Relaxed surfaces of InGa3N4 (P-43m)

Miller indices refer to the conventional cell with roughly a = 4.7 Å. A slab's termination, or an adsorbate's site, needn't be the most stable one. Unless it was free, the lattice is the bulk crystal's, which may come from another functional.

A (110) slab with CO added as an adsorbate (1 C, 18 Ga, 6 In, 24 N and 1 O atoms), relaxed in r2SCAN with the first 28 atoms held:
50
Lattice="4.6229 6.5378 0 -4.6229 6.5378 0 0 0 24.1466" pbc="T T F"
N -3.8 5.595 6.111
N 0.823 5.595 6.111
Ga -2.105 6.161 6.492
Ga 2.518 6.161 6.492
In -0.022 3.382 7.296
In -0.022 9.92 7.296
N -1.156 7.932 7.45
N 3.467 7.932 7.45
Ga -4.498 6.449 7.696
Ga 0.124 6.449 7.696
N -1.229 5.032 7.761
N 3.394 5.032 7.761
Ga -2.263 8.175 9.138
Ga 2.36 8.175 9.138
N 1.167 3.211 9.176
N -3.311 6.533 9.195
N 1.312 6.533 9.195
N 1.167 9.749 9.176
Ga -2.347 4.822 9.264
Ga 2.276 4.822 9.264
Ga 0.011 3.209 10.823
N -1.201 4.739 10.823
In -0.043 6.525 10.823
In 4.58 6.525 10.823
N -1.232 8.267 10.823
N 3.39 8.267 10.823
Ga 0.011 9.746 10.823
N -1.201 11.277 10.823
N 1.174 3.213 12.393
Ga -2.302 4.817 12.423
Ga 2.262 4.847 12.406
Ga 2.279 8.151 12.439
N -3.295 6.502 12.487
N 1.233 6.533 12.549
Ga -2.26 8.193 12.486
N 1.188 9.771 12.463
N -1.12 4.953 13.964
N 3.263 5.033 13.996
Ga -4.379 6.25 14.033
Ga -0.134 6.637 13.95
In -0.133 3.118 14.061
N -1.203 8.171 14.07
N 3.525 7.798 14.171
In -0.043 9.921 14.404
Ga 2.487 6.376 15.065
N 0.896 11.662 15.468
Ga -1.928 5.386 15.708
N 0.748 6.434 15.674
C 0.008 5.758 16.582
O 0.332 5.259 17.634

A (110) slab with CO added as an adsorbate (1 C, 18 Ga, 6 In, 24 N and 1 O atoms), relaxed in r2SCAN with the first 28 atoms held:
50
Lattice="4.6229 6.5378 0 -4.6229 6.5378 0 0 0 24.1466" pbc="T T F"
N -3.8 5.595 6.111
N 0.823 5.595 6.111
Ga -2.105 6.161 6.492
Ga 2.518 6.161 6.492
In -0.022 3.382 7.296
In -0.022 9.92 7.296
N -1.156 7.932 7.45
N 3.467 7.932 7.45
Ga -4.498 6.449 7.696
Ga 0.124 6.449 7.696
N -1.229 5.032 7.761
N 3.394 5.032 7.761
Ga -2.263 8.175 9.138
Ga 2.36 8.175 9.138
N 1.167 3.211 9.176
N -3.311 6.533 9.195
N 1.312 6.533 9.195
N 1.167 9.749 9.176
Ga -2.347 4.822 9.264
Ga 2.276 4.822 9.264
Ga 0.011 3.209 10.823
N -1.201 4.739 10.823
In -0.043 6.525 10.823
In 4.58 6.525 10.823
N -1.232 8.267 10.823
N 3.39 8.267 10.823
Ga 0.011 9.746 10.823
N -1.201 11.277 10.823
Ga -2.569 8.172 12.203
N 1.119 3.243 12.437
Ga 2.294 4.793 12.378
Ga -2.308 4.892 12.391
N 1.259 9.768 12.392
N 1.313 6.483 12.522
Ga 2.379 8.144 12.514
N -3.41 6.53 12.583
N -1.236 5.147 13.924
N -1.187 11.278 13.874
N 3.462 8.028 14.112
Ga 0.399 6.214 14.207
Ga 4.435 6.399 14.191
In -0.177 3.305 14.388
In 0.51 10.021 14.407
N -0.228 7.993 14.835
Ga -2.215 6.024 15.299
Ga 2.476 4.29 15.399
C -1.397 7.916 15.397
N 0.795 4.873 15.574
N 0.755 11.867 15.568
O -2.091 8.925 15.843

A (110) slab with CO added as an adsorbate (1 C, 18 Ga, 6 In, 24 N and 1 O atoms), relaxed in r2SCAN with the first 28 atoms held:
50
Lattice="4.6229 6.5378 0 -4.6229 6.5378 0 0 0 24.1466" pbc="T T F"
N -3.8 5.595 6.111
N 0.823 5.595 6.111
Ga -2.105 6.161 6.492
Ga 2.518 6.161 6.492
In -0.022 3.382 7.296
In -0.022 9.92 7.296
N -1.156 7.932 7.45
N 3.467 7.932 7.45
Ga -4.498 6.449 7.696
Ga 0.124 6.449 7.696
N -1.229 5.032 7.761
N 3.394 5.032 7.761
Ga -2.263 8.175 9.138
Ga 2.36 8.175 9.138
N 1.167 3.211 9.176
N -3.311 6.533 9.195
N 1.312 6.533 9.195
N 1.167 9.749 9.176
Ga -2.347 4.822 9.264
Ga 2.276 4.822 9.264
Ga 0.011 3.209 10.823
N -1.201 4.739 10.823
In -0.043 6.525 10.823
In 4.58 6.525 10.823
N -1.232 8.267 10.823
N 3.39 8.267 10.823
Ga 0.011 9.746 10.823
N -1.201 11.277 10.823
Ga 2.317 4.827 12.442
Ga -2.349 8.161 12.426
Ga 2.306 8.171 12.45
N 1.174 9.778 12.417
N 1.173 3.228 12.474
Ga -2.278 4.811 12.466
N -3.345 6.483 12.5
N 1.312 6.471 12.482
Ga -0.064 6.338 13.819
N -1.094 7.999 13.871
N -1.228 4.885 14.027
Ga -4.44 6.619 14.055
N 3.346 7.952 14.09
In -0.203 9.858 14.073
N 3.438 5.184 14.189
In -0.074 3.212 14.442
Ga 2.275 6.671 15.057
N -3.32 7.247 15.551
N 0.558 6.699 15.663
Ga -1.273 7.382 15.74
C 1.318 2.001 15.773
O -2.239 9.029 16.345

A (110) slab with CO added as an adsorbate (1 C, 18 Ga, 6 In, 24 N and 1 O atoms), relaxed in r2SCAN with the first 28 atoms held:
50
Lattice="4.6229 6.5378 0 -4.6229 6.5378 0 0 0 24.1466" pbc="T T F"
N -3.8 5.595 6.111
N 0.823 5.595 6.111
Ga -2.105 6.161 6.492
Ga 2.518 6.161 6.492
In -0.022 3.382 7.296
In -0.022 9.92 7.296
N -1.156 7.932 7.45
N 3.467 7.932 7.45
Ga -4.498 6.449 7.696
Ga 0.124 6.449 7.696
N -1.229 5.032 7.761
N 3.394 5.032 7.761
Ga -2.263 8.175 9.138
Ga 2.36 8.175 9.138
N 1.167 3.211 9.176
N -3.311 6.533 9.195
N 1.312 6.533 9.195
N 1.167 9.749 9.176
Ga -2.347 4.822 9.264
Ga 2.276 4.822 9.264
Ga 0.011 3.209 10.823
N -1.201 4.739 10.823
In -0.043 6.525 10.823
In 4.58 6.525 10.823
N -1.232 8.267 10.823
N 3.39 8.267 10.823
Ga 0.011 9.746 10.823
N -1.201 11.277 10.823
N 1.162 3.248 12.412
Ga -2.386 8.16 12.387
Ga 2.29 8.181 12.401
Ga -2.293 4.822 12.462
Ga 2.366 4.792 12.477
N 1.324 6.478 12.479
N 1.18 9.769 12.455
N -3.386 6.445 12.586
Ga 4.427 6.34 13.923
N -1.32 7.957 13.926
N 3.495 8.05 13.87
Ga 0.248 6.725 14.027
N 3.388 4.812 14.098
In -0.033 3.321 14.201
N -1.104 5.171 14.177
In -0.053 9.611 14.382
Ga -2.181 6.631 14.931
N 0.884 7.883 15.471
Ga 2.693 7.759 15.628
N -3.881 6.625 15.737
C 0.119 1.199 16.091
O 0.615 2.375 16.148

A (110) slab with CO added as an adsorbate (1 C, 18 Ga, 6 In, 24 N and 1 O atoms), relaxed in r2SCAN with the first 28 atoms held:
50
Lattice="4.6229 6.5378 0 -4.6229 6.5378 0 0 0 24.1466" pbc="T T F"
N -3.8 5.595 6.111
N 0.823 5.595 6.111
Ga -2.105 6.161 6.492
Ga 2.518 6.161 6.492
In -0.022 3.382 7.296
In -0.022 9.92 7.296
N -1.156 7.932 7.45
N 3.467 7.932 7.45
Ga -4.498 6.449 7.696
Ga 0.124 6.449 7.696
N -1.229 5.032 7.761
N 3.394 5.032 7.761
Ga -2.263 8.175 9.138
Ga 2.36 8.175 9.138
N 1.167 3.211 9.176
N -3.311 6.533 9.195
N 1.312 6.533 9.195
N 1.167 9.749 9.176
Ga -2.347 4.822 9.264
Ga 2.276 4.822 9.264
Ga 0.011 3.209 10.823
N -1.201 4.739 10.823
In -0.043 6.525 10.823
In 4.58 6.525 10.823
N -1.232 8.267 10.823
N 3.39 8.267 10.823
Ga 0.011 9.746 10.823
N -1.201 11.277 10.823
N 1.153 3.194 12.445
Ga -2.267 4.829 12.441
Ga 2.253 4.813 12.384
N 1.31 6.543 12.41
N -3.313 6.495 12.484
Ga -2.286 8.167 12.49
Ga 2.336 8.187 12.46
N 1.174 9.781 12.51
Ga 0.036 12.912 13.945
N -1.02 5.058 13.975
N 3.205 5.05 13.998
Ga 0.179 6.599 13.961
N 3.45 7.906 14.106
N -1.204 7.948 14.191
In -0.063 3.181 14.289
In -0.068 10 14.396
Ga -2.146 6.195 15.036
Ga 2.304 6.48 15.041
N -3.773 5.492 15.443
N 1.008 3.319 16.124
C 1.658 4.223 16.545
O 2.324 5.132 16.96

A (110) slab (18 Ga, 6 In and 24 N atoms), relaxed in r2SCAN with the first 28 atoms held:
48
Lattice="4.6229 6.5378 0 -4.6229 6.5378 0 0 0 24.1466" pbc="T T F"
N -3.8 5.595 6.111
N 0.823 5.595 6.111
Ga -2.105 6.161 6.492
Ga 2.518 6.161 6.492
In -0.022 3.382 7.296
In -0.022 9.92 7.296
N -1.156 7.932 7.45
N 3.467 7.932 7.45
Ga -4.498 6.449 7.696
Ga 0.124 6.449 7.696
N -1.229 5.032 7.761
N 3.394 5.032 7.761
Ga -2.263 8.175 9.138
Ga 2.36 8.175 9.138
N 1.167 3.211 9.176
N -3.311 6.533 9.195
N 1.312 6.533 9.195
N 1.167 9.749 9.176
Ga -2.347 4.822 9.264
Ga 2.276 4.822 9.264
Ga 0.011 3.209 10.823
N -1.201 4.739 10.823
In -0.043 6.525 10.823
In 4.58 6.525 10.823
N -1.232 8.267 10.823
N 3.39 8.267 10.823
Ga 0.011 9.746 10.823
N -1.201 11.277 10.823
Ga 2.254 4.805 12.347
N 1.172 3.213 12.446
Ga -2.375 4.849 12.359
N 1.18 9.748 12.435
N -3.379 6.534 12.52
N 1.319 6.522 12.486
Ga -2.285 8.161 12.515
Ga 2.384 8.179 12.514
N 3.389 4.923 13.865
N -1.255 5.054 13.852
Ga 0.152 6.398 13.988
Ga 4.573 6.504 14.028
N 3.481 8.065 14.122
N -1.119 7.899 14.231
In -0.081 3.362 14.31
In 0.098 9.873 14.324
Ga -2.195 6.152 15.073
Ga 2.429 5.331 15.36
N -3.863 5.528 15.514
N 0.669 5.235 15.559

A (110) slab with H added as an adsorbate (18 Ga, 1 H, 6 In and 24 N atoms, net moment 0.5 μB), relaxed in r2SCAN with the first 28 atoms held:
49
Lattice="4.6229 6.5378 0 -4.6229 6.5378 0 0 0 24.1466" pbc="T T F"
N -3.8 5.595 6.111
N 0.823 5.595 6.111
Ga -2.105 6.161 6.492
Ga 2.518 6.161 6.492
In -0.022 3.382 7.296
In -0.022 9.92 7.296
N -1.156 7.932 7.45
N 3.467 7.932 7.45
Ga -4.498 6.449 7.696
Ga 0.124 6.449 7.696
N -1.229 5.032 7.761
N 3.394 5.032 7.761
Ga -2.263 8.175 9.138
Ga 2.36 8.175 9.138
N 1.167 3.211 9.176
N -3.311 6.533 9.195
N 1.312 6.533 9.195
N 1.167 9.749 9.176
Ga -2.347 4.822 9.264
Ga 2.276 4.822 9.264
Ga 0.011 3.209 10.823
N -1.201 4.739 10.823
In -0.043 6.525 10.823
In 4.58 6.525 10.823
N -1.232 8.267 10.823
N 3.39 8.267 10.823
Ga 0.011 9.746 10.823
N -1.201 11.277 10.823
Ga -2.364 4.838 12.418
N 1.401 6.478 12.393
N 1.184 3.233 12.498
Ga 2.397 4.805 12.472
N -3.378 6.51 12.516
Ga -2.318 8.15 12.46
Ga 2.334 8.182 12.451
N 1.155 9.756 12.457
Ga 0.102 6.423 13.718
N -1.26 5.034 13.971
N -1.144 7.916 13.983
Ga -4.42 6.505 14.124
In -0.193 3.255 14.22
N 3.424 5.095 14.18
N 3.393 7.911 14.157
In -0.083 9.741 14.335
Ga 2.312 6.473 15.111
Ga -1.59 6.504 15.356
N 0.568 6.188 15.589
N -3.388 6.704 15.732
H -3.773 6.241 16.549

A (110) slab with H added as an adsorbate (18 Ga, 1 H, 6 In and 24 N atoms, net moment 0.5 μB), relaxed in r2SCAN with the first 28 atoms held:
49
Lattice="4.6229 6.5378 0 -4.6229 6.5378 0 0 0 24.1466" pbc="T T F"
N -3.8 5.595 6.111
N 0.823 5.595 6.111
Ga -2.105 6.161 6.492
Ga 2.518 6.161 6.492
In -0.022 3.382 7.296
In -0.022 9.92 7.296
N -1.156 7.932 7.45
N 3.467 7.932 7.45
Ga -4.498 6.449 7.696
Ga 0.124 6.449 7.696
N -1.229 5.032 7.761
N 3.394 5.032 7.761
Ga -2.263 8.175 9.138
Ga 2.36 8.175 9.138
N 1.167 3.211 9.176
N -3.311 6.533 9.195
N 1.312 6.533 9.195
N 1.167 9.749 9.176
Ga -2.347 4.822 9.264
Ga 2.276 4.822 9.264
Ga 0.011 3.209 10.823
N -1.201 4.739 10.823
In -0.043 6.525 10.823
In 4.58 6.525 10.823
N -1.232 8.267 10.823
N 3.39 8.267 10.823
Ga 0.011 9.746 10.823
N -1.201 11.277 10.823
Ga -2.331 4.839 12.434
Ga 2.355 4.809 12.444
N 1.398 6.496 12.394
Ga -2.351 8.15 12.446
N 1.168 3.234 12.477
N -3.381 6.497 12.518
Ga 2.37 8.183 12.477
N 1.171 9.757 12.475
Ga 0.102 6.446 13.721
N -1.224 5.03 13.969
N -1.174 7.918 13.989
Ga -4.42 6.512 14.13
N 3.409 5.098 14.152
N 3.395 7.905 14.192
In -0.216 9.763 14.169
In -0.077 3.275 14.377
Ga 2.306 6.495 15.114
Ga -1.584 6.421 15.367
N 0.562 6.309 15.603
N -3.389 6.334 15.743
H -3.741 6.869 16.53

A (110) slab (18 Ga, 6 In and 24 N atoms), relaxed in r2SCAN with the first 28 atoms held:
48
Lattice="4.6229 6.5378 0 -4.6229 6.5378 0 0 0 24.1466" pbc="T T F"
N -3.8 5.595 6.111
N 0.823 5.595 6.111
Ga -2.105 6.161 6.492
Ga 2.518 6.161 6.492
In -0.022 3.382 7.296
In -0.022 9.92 7.296
N -1.156 7.932 7.45
N 3.467 7.932 7.45
Ga -4.498 6.449 7.696
Ga 0.124 6.449 7.696
N -1.229 5.032 7.761
N 3.394 5.032 7.761
Ga -2.263 8.175 9.138
Ga 2.36 8.175 9.138
N 1.167 3.211 9.176
N -3.311 6.533 9.195
N 1.312 6.533 9.195
N 1.167 9.749 9.176
Ga -2.347 4.822 9.264
Ga 2.276 4.822 9.264
Ga 0.011 3.209 10.823
N -1.201 4.739 10.823
In -0.043 6.525 10.823
In 4.58 6.525 10.823
N -1.232 8.267 10.823
N 3.39 8.267 10.823
Ga 0.011 9.746 10.823
N -1.201 11.277 10.823
Ga 2.349 4.814 12.44
N 1.306 6.44 12.446
N -3.318 6.546 12.449
Ga -2.294 8.18 12.44
N 1.177 9.767 12.393
N 1.176 3.23 12.532
Ga -2.324 4.838 12.457
Ga 2.281 8.154 12.456
Ga 0.112 0.214 13.949
Ga 0.109 6.235 13.942
N -0.995 7.883 13.994
N -0.996 11.649 14.011
N 3.193 7.967 14.144
In -0.13 9.767 14.09
N -1.432 5.026 14.154
In 0.052 3.227 14.605
Ga 2.492 6.299 15.082
Ga -2.123 6.705 15.082
N 0.913 5.5 15.504
N -3.705 7.505 15.502

A (110) slab (18 Ga, 6 In and 24 N atoms), relaxed in HSE06+D4 with the first 28 atoms held:
48
Lattice="4.6229 6.5378 0 -4.6229 6.5378 0 0 0 24.1466" pbc="T T F"
N -3.8 5.595 6.111
N 0.823 5.595 6.111
Ga -2.105 6.161 6.492
Ga 2.518 6.161 6.492
In -0.022 3.382 7.296
In -0.022 9.92 7.296
N -1.156 7.932 7.45
N 3.467 7.932 7.45
Ga -4.498 6.449 7.696
Ga 0.124 6.449 7.696
N -1.229 5.032 7.761
N 3.394 5.032 7.761
Ga -2.263 8.175 9.138
Ga 2.36 8.175 9.138
N 1.167 3.211 9.176
N -3.311 6.533 9.195
N 1.312 6.533 9.195
N 1.167 9.749 9.176
Ga -2.347 4.822 9.264
Ga 2.276 4.822 9.264
Ga 0.011 3.209 10.823
N -1.201 4.739 10.823
In -0.043 6.525 10.823
In 4.58 6.525 10.823
N -1.232 8.267 10.823
N 3.39 8.267 10.823
Ga 0.011 9.746 10.823
N -1.201 11.277 10.823
Ga -2.336 4.842 12.436
Ga 2.344 4.809 12.415
N 1.3 6.429 12.422
N -3.324 6.555 12.424
Ga 2.269 8.146 12.436
Ga -2.299 8.183 12.415
N 1.185 9.766 12.367
N 1.178 3.229 12.51
Ga 0.083 0.244 13.898
Ga 0.083 6.201 13.894
N -0.963 7.89 13.948
In -0.119 9.765 14.034
N -0.964 11.637 13.965
N -1.477 5.051 14.135
N 3.149 7.94 14.125
In 0.137 3.225 14.599
Ga 2.476 6.243 14.993
Ga -2.144 6.752 14.989
N 0.926 5.382 15.393
N -3.693 7.616 15.389

A (110) slab with H added as an adsorbate (18 Ga, 1 H, 6 In and 24 N atoms, net moment 1 μB), relaxed in HSE06+D4 with the first 28 atoms held:
49
Lattice="4.6229 6.5378 0 -4.6229 6.5378 0 0 0 24.1466" pbc="T T F"
N -3.8 5.595 6.111
N 0.823 5.595 6.111
Ga -2.105 6.161 6.492
Ga 2.518 6.161 6.492
In -0.022 3.382 7.296
In -0.022 9.92 7.296
N -1.156 7.932 7.45
N 3.467 7.932 7.45
Ga -4.498 6.449 7.696
Ga 0.124 6.449 7.696
N -1.229 5.032 7.761
N 3.394 5.032 7.761
Ga -2.263 8.175 9.138
Ga 2.36 8.175 9.138
N 1.167 3.211 9.176
N -3.311 6.533 9.195
N 1.312 6.533 9.195
N 1.167 9.749 9.176
Ga -2.347 4.822 9.264
Ga 2.276 4.822 9.264
Ga 0.011 3.209 10.823
N -1.201 4.739 10.823
In -0.043 6.525 10.823
In 4.58 6.525 10.823
N -1.232 8.267 10.823
N 3.39 8.267 10.823
Ga 0.011 9.746 10.823
N -1.201 11.277 10.823
Ga -2.374 4.838 12.399
N 1.399 6.478 12.357
Ga -2.321 8.152 12.442
Ga 2.315 8.182 12.422
N 1.153 9.758 12.432
N 1.178 3.233 12.472
Ga 2.394 4.804 12.458
N -3.377 6.509 12.48
Ga 0.101 6.449 13.679
N -1.242 5.043 13.928
N -1.147 7.934 13.935
In -0.242 3.247 14.123
N 3.416 5.095 14.135
Ga -4.426 6.49 14.076
N 3.4 7.91 14.1
In -0.047 9.735 14.364
Ga 2.311 6.468 15.042
Ga -1.592 6.531 15.291
N 0.571 6.265 15.538
N -3.387 6.685 15.676
H -3.748 6.171 16.469
